Relaxed structures from a DFT study of interstitial F in amorphous In-Ga-Zn oxide (In:Ga:Zn = 1:3:6)

They can include metastable forms and reference structures, such as a clean host or a free molecule. Learned potentials proposed many of the starting structures, and made any amorphous part.

A periodic cell (FGa21In7O84Zn42, charge -1), relaxed in r2SCAN:
155
Lattice="12.3624 0 0 0 12.3624 0 0 0 12.3624" pbc="T T T"
O 0.875 7.646 -0.001
Zn 10.482 8.348 0.118
O 4.192 10.773 0.137
Zn 11.221 3.074 0.241
Ga 6.598 3.868 0.427
In 2.87 8.241 0.534
Zn 10.703 12.186 0.729
O 7.435 2.271 0.847
O 8.659 8.424 0.817
Ga 5.595 9.656 0.752
Ga 1.204 0.983 0.921
O 7.364 5.463 0.956
Zn 6.198 0.723 1.119
O 2.415 3.671 1.103
Zn 3.481 5.297 1.147
Zn 8.446 10.395 1.122
O 6.661 11.127 1.158
O 0.135 11.82 1.152
Zn 9.985 5.536 1.352
O 9.921 3.614 1.507
O 12.058 5.55 1.453
O 2.881 0.766 1.594
O 5.136 4.153 1.626
Ga 3.318 11.349 1.671
O 0.117 2.23 1.765
Ga 0.378 7.223 1.846
O 4.545 8.565 1.792
O 11.568 8.779 1.78
O 2.09 9.923 1.765
O 9.354 0.429 1.971
Ga 8.877 2.253 2.028
O 2.357 6.663 2.012
Zn 3.868 2.522 2.143
Ga 0.307 10.239 2.056
Zn 0.861 4.204 2.185
Ga 6.166 5.51 2.568
Zn 8.482 7.923 2.674
O 5.509 1.396 2.881
O 6.744 7.191 3.097
O 9.583 6.341 3.189
O 8.77 9.88 3.2
O 4.277 11.138 3.212
Ga 0.01 2.061 3.648
O 7.219 4.342 3.556
Zn 4.154 9.237 3.601
O 0.384 7.234 3.755
O 8.49 2.041 3.854
Zn 2.388 6.682 3.935
O 12.276 10.414 3.88
In 9.087 -0.001 3.971
O 0.316 3.828 4.04
Zn 6.602 2.586 4.065
O 3.527 2.998 4.072
O 4.853 5.763 4.061
Ga 5.192 0.04 4.163
O 1.264 0.794 4.174
Zn 10.44 9.556 4.247
Ga 8.416 5.429 4.4
O 10.956 1.32 4.537
Zn 11.108 6.474 4.547
Zn 7.388 9.992 4.579
O 6.986 11.954 4.635
O 2.743 8.469 4.747
Zn 0.801 8.917 4.707
O 5.705 9.133 4.785
Ga 5.909 7.211 4.868
Ga 2.705 1.589 5.026
Ga 3.966 4.477 5.066
Zn 12.069 12.031 5.081
Zn 9.693 2.667 5.338
O 10.105 11.201 5.315
O 9.687 4.588 5.397
O 2.491 5.498 5.412
O 10.398 8.111 5.52
O 4.109 0.549 5.58
O 7.503 6.51 5.593
O 6.616 2.231 5.969
In 0.86 4.401 6.037
O 1.788 2.528 6.336
O 11.842 5.904 6.364
Zn 7.169 0.442 6.481
O 4.892 7.449 6.461
O 7.78 9.458 6.497
Zn 8.639 7.736 6.551
Ga 2.826 8.348 6.628
O 0.828 8.961 6.685
O 4.465 4.163 6.905
In 5.632 9.466 7.043
Zn 9.37 10.515 7.031
O 0.07 12.035 7.01
O 9.719 2.4 7.244
Zn 10.119 5.193 7.17
O 3.532 9.917 7.279
Ga 6.023 3.194 7.38
In 11.517 7.756 7.47
O 5.95 11.563 7.476
Zn 1.086 1.202 7.65
Zn 4.32 6.08 7.646
O 8.676 12.257 7.595
Ga 0.328 10.416 7.832
Zn 4.423 0.339 7.89
Zn 10.501 0.732 7.935
O 9.625 6.934 8.006
O 2.697 7.109 7.958
O 7.392 4.223 8.115
O 10.916 9.792 8.11
Zn 2.842 3.245 8.222
O 1.188 4.348 8.217
O 2.819 1.315 8.457
Ga 8.888 3.219 8.646
O 5.564 1.985 8.688
O 12.038 1.833 8.825
Zn 1.42 6.14 8.937
Zn 7.328 11.439 8.851
O 10.191 4.505 9.056
O 5.465 8.951 9.129
Zn 11.995 3.708 9.313
O 5.036 5.859 9.414
O 12.194 7.105 9.412
In 3.373 9.955 9.387
O 1.245 10.163 9.373
O 8.457 9.963 9.465
Zn 6.949 5.402 9.555
O 10.602 12.079 9.694
O 4.058 11.846 9.805
Zn 9.858 6.392 9.961
Zn 7.2 8.677 10.024
Ga 10.206 10.265 9.955
O 8.249 2.314 10.105
O 3.286 3.347 10.292
Zn 3.198 1.191 10.432
Ga 6.337 1.965 10.374
O 7.893 6.815 10.356
O 6.989 0.057 10.499
Zn 12.107 0.884 10.497
Zn 0.636 8.615 10.534
Zn 4.742 7.557 10.556
Ga 4.402 4.716 10.748
F 1.923 5.6 10.801
O 3.038 8.508 10.839
In 9.014 0.539 10.936
O 6.143 3.886 10.986
O 11.229 9.269 11.017
O 12.282 3.971 11.273
Zn 5.277 11.83 11.286
O 1.435 1.313 11.461
Zn 1.781 3.474 11.565
Zn 12.316 5.933 11.703
O 5.139 1.412 11.788
O 10.738 1.377 11.847
O 6.159 8.506 11.778
O 10.367 6.404 11.89
O 4.34 6.068 11.99
O 9.451 11.151 12.025
Zn 7.505 7.093 12.291

A periodic cell (FGa21In7O84Zn42, charge -1), relaxed in HSE06:
155
Lattice="12.3624 0 0 0 12.3624 0 0 0 12.3624" pbc="T T T"
Zn 10.483 8.357 0.112
O 4.196 10.793 0.137
Zn 11.21 3.057 0.233
Ga 6.585 3.862 0.437
In 2.853 8.281 0.536
Ga 5.586 9.663 0.737
O 8.664 8.404 0.819
Zn 10.686 12.216 0.76
Ga 1.2 0.978 0.927
O 7.448 2.297 0.89
O 7.344 5.459 0.956
Zn 6.232 0.727 1.139
O 2.41 3.681 1.106
Zn 3.472 5.309 1.138
Zn 8.432 10.369 1.142
O 6.656 11.116 1.168
O 0.123 11.829 1.159
Zn 10.01 5.541 1.356
O 12.076 5.567 1.449
O 9.938 3.624 1.516
O 2.878 0.769 1.589
O 5.129 4.16 1.635
Ga 3.328 11.36 1.671
O 0.12 2.227 1.769
Ga 0.39 7.238 1.837
O 4.527 8.591 1.779
O 11.585 8.788 1.768
O 2.085 9.949 1.754
O 9.364 0.471 2.015
O 2.361 6.689 2.001
Ga 8.882 2.289 2.063
Zn 3.869 2.53 2.15
Ga 0.307 10.251 2.051
Zn 0.85 4.2 2.184
Ga 6.171 5.499 2.577
Zn 8.466 7.905 2.674
O 5.518 1.399 2.895
O 6.725 7.186 3.091
O 9.588 6.337 3.193
O 8.76 9.846 3.208
O 4.274 11.15 3.214
O 7.233 4.342 3.557
Zn 4.17 9.249 3.602
Ga 0.016 2.063 3.651
O 0.39 7.249 3.743
O 8.503 2.063 3.888
Zn 2.386 6.697 3.928
O 12.281 10.411 3.874
In 9.087 0.035 3.992
O 0.316 3.826 4.041
Zn 6.61 2.589 4.083
O 3.536 2.994 4.083
O 4.872 5.748 4.082
Ga 5.191 0.046 4.163
O 1.269 0.802 4.167
Zn 10.439 9.566 4.231
Ga 8.43 5.422 4.399
Zn 11.117 6.491 4.545
O 10.97 1.332 4.553
Zn 7.384 10.003 4.585
O 6.992 11.964 4.629
Zn 0.818 8.925 4.701
O 2.757 8.47 4.753
O 5.71 9.125 4.789
Ga 5.921 7.205 4.869
Ga 2.705 1.592 5.026
Ga 3.966 4.474 5.071
Zn 12.08 12.033 5.072
O 10.103 11.214 5.288
Zn 9.719 2.679 5.363
O 9.691 4.595 5.408
O 2.486 5.485 5.382
O 10.414 8.126 5.519
O 4.101 0.544 5.572
O 7.522 6.516 5.574
O 6.589 2.224 5.984
In 0.865 4.41 6.025
O 1.771 2.536 6.317
O 11.849 5.905 6.359
Zn 7.146 0.433 6.485
O 4.926 7.448 6.467
Zn 8.648 7.738 6.54
O 7.778 9.454 6.501
Ga 2.82 8.347 6.631
O 0.837 8.952 6.68
O 4.459 4.158 6.909
In 5.632 9.451 7.046
Zn 9.373 10.519 6.996
O 0.104 12.011 6.992
Zn 10.127 5.203 7.178
O 9.703 2.399 7.266
O 3.537 9.896 7.296
Ga 6.012 3.187 7.395
In 11.52 7.758 7.452
O 5.939 11.545 7.474
Zn 1.063 1.212 7.625
Zn 4.341 6.086 7.646
O 8.671 12.245 7.577
Ga 0.351 10.406 7.821
Zn 4.42 0.333 7.888
O 2.698 7.081 7.923
Zn 10.473 0.737 7.958
O 9.638 6.944 8
O 7.383 4.206 8.131
O 10.928 9.798 8.084
Zn 2.832 3.247 8.209
O 1.17 4.339 8.202
O 2.804 1.316 8.422
O 5.562 1.98 8.702
Ga 8.879 3.215 8.666
O 12.03 1.815 8.829
Zn 7.334 11.424 8.837
Zn 1.416 6.133 8.918
O 10.182 4.502 9.057
O 5.467 8.951 9.127
Zn 11.987 3.695 9.314
O 5.036 5.842 9.415
O 12.207 7.128 9.372
In 3.386 9.947 9.394
O 1.26 10.151 9.363
O 8.457 9.953 9.468
Zn 6.942 5.389 9.57
O 10.573 12.066 9.699
O 4.026 11.85 9.805
Ga 10.212 10.245 9.896
Zn 9.852 6.39 9.959
Zn 7.197 8.668 10.025
O 8.256 2.285 10.113
O 3.275 3.336 10.29
Zn 3.117 1.17 10.379
Ga 6.351 1.95 10.38
O 7.893 6.806 10.355
O 6.99 0.038 10.482
Zn 12.081 0.876 10.504
Zn 0.611 8.621 10.523
Zn 4.744 7.537 10.578
Ga 4.414 4.685 10.738
F 1.891 5.606 10.793
O 3.073 8.526 10.857
In 9 0.501 10.95
O 6.15 3.874 10.993
O 11.205 9.276 10.996
O 12.28 3.958 11.273
Zn 5.256 11.863 11.278
O 1.417 1.302 11.466
Zn 1.78 3.471 11.574
Zn 12.323 5.927 11.715
O 5.21 1.414 11.826
O 10.715 1.37 11.84
O 6.161 8.503 11.782
O 10.383 6.408 11.883
O 4.339 6.03 11.97
O 9.438 11.167 12.083
Zn 7.504 7.086 12.292
O 0.881 7.668 12.352
